Relaxed crystal structures

BaW2TeO9 (P21), relaxed in r2SCAN:
{"group": "P2_1", "cell": {"a": 5.518, "b": 7.471, "c": 8.914, "beta": 90.38}, "sites": [["Ba", "2a", 0.2339, 0, 0.4372], ["W", "2a", 0.2797, 0.5201, 0.2638], ["W", "2a", 0.2777, 0.6985, 0.8243], ["Te", "2a", 0.1231, 0.2588, 0.9134], ["O", "2a", 0.0117, 0.144, 0.7037], ["O", "2a", 0.0399, 0.4813, 0.8289], ["O", "2a", 0.0494, 0.3413, 0.1254], ["O", "2a", 0.2074, 0.6779, 0.0564], ["O", "2a", 0.2123, 0.7195, 0.6314], ["O", "2a", 0.2692, 0.3719, 0.416], ["O", "2a", 0.4668, 0.9047, 0.8562], ["O", "2a", 0.4826, 0.0463, 0.1712], ["O", "2a", 0.478, 0.6844, 0.3334]]}

Tb3WO6(BO3) (P63), relaxed in r2SCAN:
{"group": "P6_3", "cell": {"a": 8.478, "c": 5.363}, "sites": [["Tb", "6c", 0.0833, 0.358, 0], ["W", "2b", "1/3", "2/3", 0.458], ["B", "2a", 0, 0, 0.3368], ["O", "6c", 0.0523, 0.181, 0.3462], ["O", "6c", 0.1337, 0.619, 0.2245], ["O", "6c", 0.1977, 0.7315, 0.6653]]}
